Relaxed surfaces of As2Th (P4/nmm)

Miller indices refer to the conventional cell with roughly a = 4.1 Å, c = 8.6 Å. A slab's termination, or an adsorbate's site, needn't be the most stable one. Unless it was free, the lattice is the bulk crystal's, which may come from another functional.

A (001) slab (4 As and 2 Th atoms), relaxed in RPBE:
6
Lattice="4.1408 0 0 0 4.1408 0 0 0 21.8632" pbc="T T F"
As 3.106 3.106 7.734
Th 1.035 1.035 8.517
As 3.106 1.035 10.932
As 1.035 3.106 10.932
Th 3.106 3.106 13.346
As 1.035 1.035 14.129

A (001) slab with N added as an adsorbate (8 As, 1 N and 4 Th atoms), relaxed in RPBE with the first 8 atoms held:
13
Lattice="4.1408 4.1408 0 -4.1408 4.1408 0 0 0 21.8632" pbc="T T F"
As -1.035 3.106 6.484
As 3.106 3.106 6.484
Th 1.035 1.035 7.267
Th 1.035 5.176 7.267
As -1.035 1.035 9.682
As -3.106 3.106 9.682
As 1.035 3.106 9.682
As -1.035 5.176 9.682
Th -0.951 2.956 12.107
Th 3.19 3.255 12.107
N 0.164 1.035 12.717
As 0.956 5.176 12.896
As -2.456 5.176 13.797

A (001) slab (8 As and 4 Th atoms), relaxed in RPBE with the first 8 atoms held:
12
Lattice="4.1408 4.1408 0 -4.1408 4.1408 0 0 0 21.8632" pbc="T T F"
As -1.035 3.106 6.484
As 3.106 3.106 6.484
Th 1.035 1.035 7.267
Th 1.035 5.176 7.267
As -1.035 1.035 9.682
As -3.106 3.106 9.682
As 1.035 3.106 9.682
As -1.035 5.176 9.682
Th -1.041 3.106 12.072
Th 3.1 3.105 12.072
As 1.032 1.035 12.864
As 1.028 5.176 12.856
